Relaxed structures from a DFT study of an O vacancy holding one H in amorphous In-Ga-Zn oxide (In:Ga:Zn = 3:1:1)

They can include metastable forms and reference structures, such as a clean host or a free molecule. Learned potentials proposed many of the starting structures, and made any amorphous part.

A periodic cell (Ga14HIn42O97Zn14, charge +1), relaxed in HSE06:
168
Lattice="12.9744 0 0 0 12.9744 0 0 0 12.9744" pbc="T T T"
Ga 11.951 4.277 0.067
O 8.94 6.652 0.075
O 3.083 7.891 0.124
O 1.542 0.821 0.384
O 4.525 0.329 0.645
In 3.313 1.967 0.602
O 11.856 2.441 0.626
O 10.057 4.217 0.586
In 1.405 6.696 0.605
O 8.016 1.524 0.744
O 5.15 3.183 0.659
In 10.515 11.747 0.8
O 12.391 10.674 1.098
O 0.208 5.056 1.158
O 5.946 7.47 1.181
In 1.025 12.05 1.247
In 9.92 2.188 1.329
Zn 5.025 5.113 1.252
In 6.338 9.637 1.402
O 2.47 10.657 1.469
O 11.328 7.554 1.635
Zn 8.943 5.388 1.675
O 6.926 5 1.843
O 3.293 5.76 1.809
Zn 4.04 7.579 1.833
In 6.929 2.911 1.859
O 9.539 10.472 2.142
O 10.305 0.275 2.275
O 6.786 11.566 2.261
In 5.304 12.895 2.445
O 2.792 2.388 2.523
Zn 12.192 6.05 2.544
O 0.9 7.429 2.546
In 12.604 9.077 2.498
O 4.454 9.265 2.697
O 8.864 3.107 2.906
Zn 6.978 6.818 2.904
O 5.92 1.705 3.227
In 2.466 4.296 3.241
O 8.991 6.602 3.153
O 7.192 8.881 3.186
In 8.621 12.006 3.238
O 0.486 12.774 3.153
Ga 3.097 10.455 3.258
O 3.596 12.317 3.498
In 9.267 8.849 3.554
Zn 11.648 0.418 3.712
O 1.277 10.034 3.848
In 2.093 0.943 3.884
O 11.558 5.064 4.068
O 11.327 8.882 4.091
O 4.465 4.159 4.233
Zn 1.58 6.554 4.162
Zn 5.407 8.778 4.396
O 8.438 0.499 4.705
Ga 5.155 2.529 4.669
O 6.1 6.883 4.681
In 9.158 2.443 4.842
O 1.26 2.596 4.811
O 8.972 10.63 4.85
O 11.231 1.926 4.936
In 9.863 5.905 4.926
Ga 0.406 11.33 4.928
O 3.243 7.225 4.991
O 11.65 11.926 5.007
O 3.782 10.135 5.132
In 12.518 3.653 5.214
O 3.778 1.497 5.348
O 9.168 7.799 5.541
Zn 4.161 12.465 5.462
In 4.573 5.744 5.559
O 1.653 12.509 5.619
O 8.758 4.347 5.767
O 0.619 7.377 5.821
In 2.157 8.881 5.798
O 6.572 2.555 5.884
H 1.728 5.123 5.855
Zn 7.385 10.637 5.875
O 5.99 12.012 5.921
In 11.697 8.344 5.999
O 6.272 9.118 6.306
O 1.119 4.654 6.437
In 7.358 7.34 6.401
O 0.407 10.041 6.379
In 10.254 11.306 6.419
In 2.47 2.787 6.524
In 7.391 0.558 6.553
O 11.167 6.375 6.702
Ga 7.247 4.027 6.772
O 3.691 4.396 7.01
O 6.199 5.565 7.038
In 11.335 1.346 7.138
O 9.221 1.767 7.119
O 12.044 3.257 7.214
In 4.772 10.296 7.164
Zn 0.147 6.116 7.266
O 8.387 11.694 7.315
Ga 1.947 12.649 7.425
O 10.907 9.582 7.498
O 3.742 12.155 7.465
O 3.203 9.037 7.602
O 1.602 1.43 7.766
O 11.434 12.392 7.864
O 8.185 6.802 8.269
In 12.812 10.262 8.384
O 6.624 0.792 8.507
In 10.168 6.234 8.519
O 7.354 3.551 8.565
Ga 3.443 4.858 8.755
O 1.332 11.627 8.837
O 4.206 1.82 8.916
O 5.769 10.732 9.025
O 12.736 5.642 9.057
Ga 2.576 8.371 9.139
In 9.19 2.42 9.192
Ga 5.869 2.563 9.249
O 0.753 8.504 9.241
In 4.849 12.799 9.174
In 12.249 3.653 9.274
In 6.654 5.785 9.308
O 3.24 6.611 9.264
In 7.717 11.832 9.29
O 11.335 1.762 9.378
O 1.993 3.876 9.409
Zn 10.123 9.319 9.36
Zn 2.394 1.938 9.544
O 10.183 4.4 9.486
O 5.005 4.415 9.691
O 10.843 7.644 9.823
O 9.054 0.309 9.951
O 8.524 10.066 10.072
O 11.622 10.651 10.089
In 11.049 12.722 10.053
O 1.11 0.904 10.546
In 12.744 7.026 10.568
O 5.86 7.495 10.565
O 3.508 8.996 10.629
Ga 1.802 12.19 10.556
O 3.609 12.246 10.727
In 5.749 9.567 10.785
O 6.495 12.486 10.974
O 6.138 2.377 11.069
O 7.609 5.421 11.067
Ga 1.75 4.193 11.224
O 9.068 2.641 11.261
In 3.827 6.89 11.32
O 0.005 3.541 11.426
In 9.426 4.698 11.554
O 1.792 5.961 11.598
In 7.829 0.975 11.736
Ga 5.055 3.698 11.761
O 3.152 3.172 11.854
Ga 8.803 10.087 11.917
O 1.295 11.008 11.881
O 11.363 5.864 11.967
In 12.383 10.031 11.955
O 11.73 12.655 12.098
In 12.928 1.428 12.184
Zn 4.995 12.264 12.159
O 5.045 5.501 12.256
O 0.143 8.118 12.31
O 10.412 9.205 12.326
In 6.971 6.916 12.394
O 7.298 9.167 12.427
O 8.97 11.824 12.439
In 2.944 9.876 12.556
O 4.985 10.334 12.646
Ga 10.614 7.42 12.94

A periodic cell (Ga14HIn42O97Zn14, charge +1), relaxed in r2SCAN:
168
Lattice="12.9744 0 0 0 12.9744 0 0 0 12.9744" pbc="T T T"
Ga 11.922 4.264 0.023
O 2.98 7.93 0.168
O 1.56 0.79 0.327
O 11.729 2.413 0.428
O 10.033 4.255 0.63
In 1.286 6.718 0.609
O 4.577 0.317 0.735
In 3.316 1.905 0.652
O 8.001 1.625 0.774
O 5.073 3.258 0.805
In 10.533 11.746 0.8
O 5.898 7.438 1.15
O 12.409 10.663 1.098
O 0.145 5.023 1.191
Zn 5.151 5.293 1.199
In 1.036 12.029 1.236
In 9.916 2.227 1.433
In 6.359 9.655 1.41
O 2.56 10.72 1.507
Zn 8.999 5.555 1.593
O 11.257 7.65 1.59
O 6.996 5.064 1.845
O 3.296 5.796 1.779
Zn 3.98 7.646 1.865
In 6.931 2.97 1.971
O 9.551 10.474 2.149
O 10.329 0.277 2.296
O 6.831 11.574 2.277
Zn 11.99 6.117 2.456
In 12.598 9.074 2.52
O 2.636 2.297 2.57
O 0.804 7.312 2.604
In 5.367 12.902 2.555
H 12.216 2.333 2.69
O 4.498 9.295 2.674
O 8.864 3.101 3.031
In 2.852 4.259 3.03
Zn 6.964 6.824 2.959
O 8.976 6.656 3.135
O 7.187 8.872 3.193
O 0.514 12.661 3.165
O 5.824 1.777 3.307
Ga 3.141 10.455 3.311
In 8.668 12.033 3.267
In 9.282 8.868 3.576
O 3.661 12.311 3.626
Zn 11.699 0.477 3.721
O 1.307 9.942 3.83
In 2.068 0.83 3.988
O 11.502 5.154 4.007
In 12.534 3.355 4.101
O 11.347 8.814 4.128
O 4.553 4.242 4.249
Zn 1.291 6.452 4.298
Zn 5.463 8.841 4.406
O 1.379 4.497 4.467
O 8.321 0.526 4.69
O 6.027 6.921 4.711
Ga 5.057 2.562 4.776
O 3.083 7.112 4.808
In 9.786 5.886 4.921
O 9.018 10.658 4.878
Ga 0.405 11.235 4.897
O 11.679 11.908 4.931
In 9.148 2.441 4.992
O 11.17 1.919 5.134
O 3.814 9.981 5.12
O 0.738 1.924 5.164
O 3.58 1.639 5.397
In 4.464 5.816 5.63
O 9.117 7.814 5.551
Zn 4.211 12.657 5.561
O 1.725 12.29 5.658
O 8.576 4.418 5.752
In 2.137 8.753 5.773
Zn 7.448 10.645 5.926
O 5.984 12.003 5.934
O 0.539 7.193 5.967
O 6.345 2.553 6.068
In 11.643 8.283 6.071
O 6.314 9.152 6.346
O 0.376 9.9 6.331
In 1.987 3.055 6.391
In 7.316 7.313 6.438
In 10.318 11.444 6.426
In 7.333 0.595 6.588
O 11.027 6.304 6.686
Ga 7.165 4.012 6.846
In 12.256 1.475 6.95
O 3.228 4.612 6.965
Zn 12.909 5.63 6.959
O 8.964 1.911 7.076
O 12.959 3.668 7.136
O 6.053 5.557 7.087
In 4.758 10.319 7.131
O 8.435 11.753 7.321
Ga 1.978 12.605 7.438
O 10.871 9.635 7.5
O 3.787 12.217 7.487
O 3.207 8.994 7.578
O 1.452 1.378 7.714
O 11.75 12.459 7.733
O 8.125 6.772 8.309
In 12.827 10.297 8.329
O 6.61 0.809 8.588
In 10.14 6.284 8.567
O 7.296 3.616 8.657
Ga 3.341 4.905 8.766
O 12.703 5.767 8.923
O 1.46 11.537 8.856
O 4.153 1.781 9.02
O 11.491 1.89 8.989
O 5.772 10.77 9.015
In 9.263 2.43 9.067
Ga 2.575 8.43 9.16
Ga 5.822 2.574 9.314
In 12.381 3.77 9.284
O 3.192 6.652 9.32
In 7.759 11.903 9.293
In 4.854 12.787 9.268
O 10.238 4.4 9.438
In 6.597 5.739 9.356
O 0.771 8.638 9.377
Zn 10.101 9.392 9.357
Zn 2.317 1.933 9.465
O 1.927 3.877 9.462
O 4.901 4.402 9.652
O 9.208 0.325 9.878
O 10.784 7.707 9.9
In 11.234 12.83 9.854
O 11.604 10.708 9.998
O 8.466 10.092 10.088
O 1.032 0.838 10.449
In 12.764 7.055 10.493
O 5.87 7.51 10.595
Ga 1.841 12.167 10.576
O 3.542 9.038 10.651
In 5.814 9.598 10.767
O 3.635 12.23 10.857
O 6.556 12.507 11.013
O 6.11 2.394 11.146
O 7.568 5.369 11.132
O 9.148 2.626 11.17
Ga 1.77 4.195 11.295
O 0.034 3.523 11.417
In 3.81 6.94 11.354
In 9.44 4.687 11.531
O 1.743 5.983 11.622
In 7.938 0.991 11.762
O 3.132 3.149 11.926
Ga 5.017 3.676 11.86
O 11.396 5.805 11.899
In 12.364 10.13 11.886
Ga 8.785 10.199 11.925
O 1.312 11.003 11.914
O 11.768 12.581 12.014
In 12.933 1.391 12.147
O 4.992 5.492 12.226
Zn 5.104 12.295 12.242
O 12.857 8.089 12.333
O 10.405 9.373 12.322
In 7.047 6.981 12.374
O 7.34 9.196 12.461
O 8.92 11.938 12.494
In 3.015 9.942 12.581
O 5.055 10.352 12.664
Ga 10.745 7.532 12.8
O 9.05 6.739 12.934

A periodic cell (Ga14HIn42O97Zn14, charge +1), relaxed in HSE06:
168
Lattice="12.9744 0 0 0 12.9744 0 0 0 12.9744" pbc="T T T"
Ga 11.907 4.273 0.009
O 9.018 6.784 0.017
O 2.964 7.917 0.18
O 1.527 0.783 0.361
O 11.715 2.42 0.408
O 10.02 4.258 0.602
In 1.225 6.761 0.572
O 4.561 0.308 0.724
O 8.026 1.658 0.745
In 3.294 1.882 0.663
O 5.075 3.227 0.822
In 10.523 11.742 0.823
O 5.912 7.441 1.132
O 12.399 10.669 1.103
O 0.12 5.057 1.158
Zn 5.174 5.28 1.191
In 1.027 12.025 1.269
In 9.928 2.231 1.438
In 6.35 9.651 1.407
O 2.539 10.714 1.51
Zn 8.971 5.544 1.589
O 11.308 7.654 1.564
O 3.354 5.775 1.82
O 6.995 5.034 1.876
Zn 3.982 7.632 1.861
In 6.939 2.947 1.977
O 9.563 10.478 2.185
O 10.329 0.276 2.297
O 6.821 11.574 2.28
Zn 12 6.118 2.467
In 12.588 9.075 2.539
In 5.347 12.89 2.534
O 2.645 2.287 2.576
O 0.816 7.328 2.59
H 12.219 2.391 2.676
O 4.486 9.293 2.673
O 8.867 3.062 3.035
In 2.868 4.241 3.031
Zn 6.975 6.829 2.958
O 8.989 6.657 3.137
O 7.184 8.876 3.181
O 0.52 12.677 3.181
O 5.834 1.747 3.3
Ga 3.127 10.446 3.313
In 8.654 12.018 3.283
In 9.263 8.868 3.607
O 3.658 12.301 3.615
Zn 11.69 0.458 3.736
O 1.288 9.953 3.824
In 2.071 0.836 4.002
O 11.496 5.154 4.018
In 12.54 3.365 4.11
O 11.331 8.771 4.132
O 4.542 4.205 4.271
Zn 1.31 6.467 4.292
O 1.379 4.512 4.426
Zn 5.448 8.842 4.401
O 8.352 0.509 4.708
O 5.999 6.921 4.692
Ga 5.068 2.529 4.773
In 9.787 5.892 4.923
O 3.087 7.115 4.855
O 9.011 10.653 4.896
Ga 0.419 11.238 4.911
O 11.685 11.879 4.937
In 9.167 2.427 4.994
O 11.187 1.915 5.147
O 3.796 9.986 5.13
O 0.755 1.949 5.166
O 3.591 1.615 5.397
In 4.459 5.79 5.614
O 9.069 7.785 5.553
Zn 4.209 12.622 5.555
O 1.725 12.305 5.665
O 8.606 4.404 5.754
In 2.154 8.747 5.808
O 6.37 2.536 6.046
O 0.544 7.2 5.967
Zn 7.452 10.645 5.967
O 5.99 12.003 5.96
In 11.678 8.292 6.072
O 6.298 9.15 6.346
O 0.409 9.903 6.34
In 1.984 3.055 6.404
In 7.27 7.301 6.413
In 10.322 11.454 6.429
In 7.346 0.59 6.593
O 11.024 6.335 6.699
Ga 7.174 4 6.827
In 12.262 1.495 6.967
O 3.203 4.613 6.964
O 6.05 5.532 7.039
Zn 12.903 5.649 6.992
O 8.964 1.914 7.075
O 12.959 3.668 7.146
In 4.761 10.31 7.149
O 8.45 11.759 7.34
Ga 1.987 12.616 7.441
O 10.904 9.655 7.474
O 3.786 12.197 7.494
O 3.22 8.993 7.604
O 1.46 1.385 7.716
O 11.735 12.488 7.73
O 8.062 6.771 8.284
In 12.848 10.3 8.328
In 10.051 6.277 8.525
O 6.616 0.797 8.585
O 7.296 3.616 8.639
Ga 3.332 4.909 8.764
O 1.442 11.566 8.857
O 4.172 1.776 9.02
O 11.498 1.9 8.998
In 9.274 2.433 9.049
O 12.8 5.743 8.954
O 5.771 10.764 9.039
Ga 2.576 8.409 9.175
In 4.864 12.79 9.249
Ga 5.823 2.591 9.313
In 12.376 3.779 9.289
O 3.199 6.646 9.34
O 0.771 8.63 9.34
Zn 10.122 9.412 9.331
In 7.761 11.916 9.308
O 10.247 4.416 9.407
In 6.576 5.731 9.354
Zn 2.336 1.933 9.475
O 1.956 3.866 9.485
O 4.911 4.412 9.603
O 10.766 7.692 9.804
In 11.224 12.824 9.847
O 9.214 0.335 9.882
O 11.63 10.711 9.989
O 8.511 10.128 10.075
In 12.703 7.087 10.449
O 1.073 0.848 10.487
O 5.844 7.513 10.612
Ga 1.848 12.165 10.581
O 3.521 9.017 10.676
In 5.749 9.589 10.777
O 3.647 12.229 10.825
O 6.576 12.535 11.025
O 6.116 2.423 11.139
O 9.124 2.648 11.127
O 7.638 5.466 11.083
Ga 1.769 4.188 11.307
O 0.028 3.531 11.417
In 3.802 6.91 11.38
In 9.443 4.68 11.508
O 1.787 5.96 11.661
In 7.944 1.014 11.751
Ga 5.004 3.641 11.905
O 11.352 5.83 11.884
In 12.359 10.149 11.891
Ga 8.789 10.206 11.91
O 1.317 10.991 11.905
O 3.124 3.133 11.955
O 11.769 12.587 11.991
In 12.929 1.385 12.153
O 5.016 5.463 12.211
Zn 5.095 12.291 12.221
O 12.875 8.102 12.274
O 10.407 9.357 12.293
In 7.058 7.021 12.355
O 7.321 9.231 12.438
O 8.945 11.929 12.503
In 2.993 9.921 12.601
O 5.025 10.349 12.667
Ga 10.712 7.532 12.814

A periodic cell (Ga14HIn42O97Zn14, charge +1), relaxed in r2SCAN:
168
Lattice="12.9744 0 0 0 12.9744 0 0 0 12.9744" pbc="T T T"
Ga 11.997 4.298 0.088
O 8.976 6.635 0.081
O 3.126 7.913 0.077
O 1.584 0.837 0.312
In 3.35 1.98 0.545
In 1.444 6.708 0.513
O 4.561 0.335 0.642
O 5.171 3.211 0.631
O 10.104 4.242 0.616
O 11.908 2.462 0.657
O 8.011 1.489 0.78
In 10.531 11.778 0.776
O 12.399 10.698 1.067
O 0.277 5.084 1.182
O 5.976 7.485 1.185
In 1.046 12.07 1.183
In 9.932 2.204 1.302
Zn 5.012 5.119 1.257
In 6.35 9.664 1.377
O 2.495 10.671 1.441
O 11.447 7.544 1.63
Zn 8.953 5.365 1.714
O 6.92 5.029 1.838
O 3.262 5.797 1.762
Zn 4.086 7.592 1.775
In 6.929 2.926 1.855
O 9.578 10.477 2.124
O 6.814 11.589 2.227
O 10.316 0.301 2.266
O 2.83 2.398 2.471
O 0.985 7.54 2.477
In 12.562 9.168 2.507
In 5.327 12.917 2.463
Zn 12.215 6.026 2.567
O 4.463 9.272 2.653
O 8.873 3.171 2.883
Zn 6.965 6.837 2.901
H 1.772 7.595 3.042
In 2.415 4.316 3.135
O 8.98 6.642 3.14
O 0.477 12.766 3.102
O 5.916 1.741 3.243
O 7.183 8.915 3.191
Ga 3.118 10.476 3.235
In 8.644 12.041 3.208
O 3.607 12.331 3.511
In 9.258 8.871 3.553
Zn 11.674 0.46 3.689
In 2.084 0.958 3.829
O 1.27 10.033 3.818
O 11.509 5.066 4.03
O 11.324 8.865 4.1
O 4.438 4.221 4.164
Zn 5.436 8.831 4.369
O 8.413 0.529 4.677
O 1.176 2.607 4.669
Ga 5.111 2.594 4.652
O 6.087 6.926 4.678
In 9.141 2.471 4.826
Zn 1.508 6.027 4.842
O 8.966 10.655 4.823
O 11.208 1.924 4.932
In 9.835 5.923 4.927
O 3.114 7.141 4.933
Ga 0.394 11.345 4.905
O 11.634 11.944 4.961
O 3.788 10.069 5.074
In 12.463 3.669 5.224
O 3.716 1.578 5.32
Zn 4.164 12.603 5.469
In 4.564 5.771 5.551
O 9.181 7.845 5.554
O 1.646 12.528 5.577
In 2.113 8.866 5.74
O 8.725 4.365 5.758
Zn 7.371 10.668 5.836
O 6.524 2.586 5.884
O 0.564 7.4 5.932
O 5.968 12.039 5.872
In 11.631 8.318 6.035
O 1.085 4.717 6.24
O 6.276 9.155 6.298
O 0.376 10.067 6.348
In 2.336 2.943 6.419
In 7.361 7.375 6.425
In 10.25 11.318 6.395
In 7.371 0.59 6.533
O 11.141 6.319 6.692
Ga 7.221 4.045 6.773
O 3.731 4.394 6.991
In 11.325 1.341 7.135
O 9.201 1.777 7.118
O 6.201 5.603 7.052
In 4.735 10.334 7.102
O 11.988 3.275 7.236
Zn 0.145 6.006 7.288
O 8.372 11.713 7.28
O 3.723 12.21 7.428
Ga 1.922 12.712 7.383
O 3.166 9.067 7.548
O 10.87 9.592 7.512
O 1.548 1.5 7.682
O 11.444 12.375 7.857
O 8.216 6.832 8.291
In 12.796 10.309 8.359
O 6.609 0.807 8.496
In 10.201 6.219 8.549
O 7.346 3.571 8.572
Ga 3.452 4.878 8.718
O 1.334 11.672 8.808
O 4.189 1.816 8.945
O 5.757 10.755 8.971
O 12.657 5.649 9.066
Ga 2.567 8.406 9.098
In 9.175 2.426 9.214
Ga 5.86 2.556 9.24
O 3.255 6.643 9.202
In 4.828 12.794 9.181
In 12.254 3.632 9.294
O 1.964 3.912 9.35
In 6.678 5.787 9.305
O 0.746 8.556 9.259
Zn 10.088 9.309 9.346
In 7.705 11.839 9.256
O 11.328 1.748 9.391
Zn 2.36 1.969 9.449
O 10.171 4.384 9.53
O 4.994 4.427 9.701
O 9.034 0.318 9.939
O 10.832 7.661 9.864
O 8.484 10.052 10.066
O 11.588 10.651 10.083
In 11.034 12.721 10.061
O 1.097 0.947 10.488
O 5.9 7.504 10.539
Ga 1.796 12.233 10.534
In 12.768 7.053 10.562
O 3.533 9.026 10.575
In 5.809 9.59 10.748
O 3.601 12.219 10.751
O 6.486 12.462 10.961
O 6.162 2.38 11.062
O 7.586 5.363 11.095
Ga 1.776 4.204 11.179
O 9.114 2.616 11.325
In 3.864 6.921 11.255
O 0.028 3.567 11.431
O 1.797 5.988 11.511
In 9.441 4.702 11.587
Ga 5.091 3.742 11.725
In 7.827 0.955 11.752
O 3.183 3.212 11.812
In 12.391 10.038 11.931
Ga 8.823 10.081 11.911
O 1.285 11.052 11.867
O 11.421 5.882 11.991
O 11.743 12.676 12.101
In 12.936 1.46 12.159
Zn 5.008 12.259 12.168
O 5.048 5.539 12.265
O 0.199 8.146 12.312
In 6.988 6.905 12.399
O 7.332 9.151 12.43
O 10.429 9.205 12.352
O 8.977 11.834 12.406
In 2.961 9.908 12.499
O 5.018 10.329 12.625
Ga 10.646 7.417 12.956

A periodic cell (Ga14HIn42O97Zn14, charge +1), relaxed in HSE06:
168
Lattice="12.9744 0 0 0 12.9744 0 0 0 12.9744" pbc="T T T"
Ga 11.98 4.297 0.064
O 8.971 6.674 0.096
O 3.097 7.924 0.063
O 1.565 0.828 0.344
In 1.421 6.716 0.493
O 4.551 0.345 0.646
In 3.332 1.979 0.576
O 11.879 2.464 0.622
O 5.16 3.206 0.643
O 10.085 4.242 0.597
O 8.023 1.534 0.746
In 10.532 11.778 0.791
O 0.247 5.103 1.148
O 12.401 10.695 1.069
Zn 5.034 5.13 1.232
O 5.983 7.489 1.162
In 1.044 12.064 1.216
In 9.931 2.209 1.316
In 6.353 9.665 1.375
O 2.5 10.684 1.441
O 11.451 7.545 1.624
Zn 8.942 5.392 1.686
O 3.281 5.808 1.732
Zn 4.086 7.608 1.742
O 6.927 5.019 1.844
In 6.927 2.925 1.851
O 9.612 10.482 2.166
O 6.817 11.59 2.234
O 10.316 0.301 2.268
O 0.976 7.561 2.442
O 2.783 2.423 2.481
In 12.535 9.166 2.515
In 5.327 12.909 2.451
Zn 12.221 6.017 2.568
O 4.462 9.279 2.646
O 8.863 3.137 2.884
Zn 6.973 6.838 2.901
H 1.748 7.594 3.018
In 2.438 4.365 3.119
O 8.988 6.637 3.146
O 0.49 12.773 3.116
O 5.909 1.733 3.221
O 7.189 8.915 3.173
Ga 3.113 10.476 3.24
In 8.646 12.024 3.227
O 3.619 12.331 3.507
In 9.249 8.867 3.579
Zn 11.673 0.445 3.709
In 2.09 0.966 3.839
O 1.26 10.034 3.808
O 11.519 5.072 4.055
O 11.315 8.826 4.109
O 4.469 4.215 4.155
Zn 5.425 8.831 4.365
Ga 5.119 2.585 4.641
O 8.408 0.515 4.686
O 1.12 2.513 4.75
O 6.07 6.932 4.668
In 9.124 2.457 4.819
O 8.967 10.65 4.846
O 11.178 1.92 4.941
In 9.834 5.918 4.927
Zn 1.519 6.006 4.867
Ga 0.417 11.338 4.918
O 3.125 7.13 4.997
O 11.653 11.92 4.972
O 3.778 10.059 5.075
In 12.459 3.65 5.225
O 3.722 1.581 5.309
In 4.569 5.75 5.541
Zn 4.165 12.601 5.474
O 9.145 7.816 5.553
O 1.678 12.507 5.584
O 8.729 4.352 5.744
In 2.13 8.848 5.763
O 6.536 2.573 5.869
O 0.569 7.396 5.949
Zn 7.381 10.669 5.879
O 5.97 12.036 5.893
In 11.66 8.317 6.038
O 1.06 4.693 6.25
O 6.269 9.155 6.303
In 2.323 2.941 6.415
In 7.329 7.366 6.408
O 0.41 10.058 6.356
In 10.26 11.322 6.402
In 7.372 0.582 6.542
O 11.122 6.343 6.707
Ga 7.226 4.032 6.761
O 3.708 4.395 6.983
O 6.197 5.582 7.021
In 11.293 1.356 7.137
O 9.184 1.781 7.126
In 4.741 10.333 7.111
O 11.976 3.267 7.238
Zn 0.117 5.982 7.287
O 8.387 11.72 7.299
O 3.739 12.198 7.443
Ga 1.942 12.712 7.386
O 10.908 9.606 7.494
O 3.179 9.074 7.565
O 1.6 1.496 7.693
O 11.421 12.405 7.851
O 8.167 6.825 8.271
In 12.831 10.292 8.36
O 6.617 0.801 8.499
In 10.137 6.23 8.528
O 7.343 3.567 8.559
Ga 3.458 4.878 8.713
O 1.328 11.686 8.804
O 4.212 1.8 8.985
O 5.77 10.752 8.99
O 12.713 5.621 9.087
Ga 2.583 8.392 9.106
In 9.17 2.428 9.2
Ga 5.868 2.562 9.249
O 3.271 6.638 9.216
In 4.842 12.791 9.182
In 12.218 3.64 9.292
In 6.659 5.786 9.305
O 0.763 8.547 9.255
Zn 10.127 9.335 9.339
In 7.714 11.85 9.273
O 11.316 1.757 9.396
O 2.004 3.905 9.369
Zn 2.373 1.967 9.46
O 10.162 4.403 9.501
O 5.005 4.431 9.681
O 10.837 7.655 9.802
O 9.043 0.32 9.956
O 8.534 10.087 10.061
O 11.628 10.665 10.072
In 11.037 12.727 10.054
O 1.121 0.938 10.518
In 12.74 7.054 10.533
O 5.886 7.515 10.547
Ga 1.803 12.221 10.533
O 3.533 9.018 10.587
O 3.608 12.202 10.736
In 5.765 9.587 10.75
O 6.496 12.496 10.968
O 6.167 2.409 11.069
O 7.641 5.451 11.06
Ga 1.769 4.202 11.18
O 9.081 2.647 11.278
In 3.861 6.911 11.268
O 0.025 3.558 11.424
O 1.817 5.978 11.525
In 9.441 4.703 11.568
In 7.824 0.989 11.738
Ga 5.062 3.724 11.744
O 3.166 3.208 11.847
In 12.394 10.041 11.931
Ga 8.829 10.091 11.904
O 1.292 11.03 11.856
O 11.387 5.877 11.968
O 11.737 12.68 12.091
In 12.941 1.447 12.167
O 5.068 5.529 12.236
Zn 5.004 12.275 12.161
O 0.155 8.127 12.279
O 10.436 9.205 12.329
In 7.007 6.944 12.378
O 7.322 9.178 12.413
O 8.986 11.824 12.438
In 2.964 9.916 12.508
O 5.011 10.34 12.624
Ga 10.652 7.423 12.952
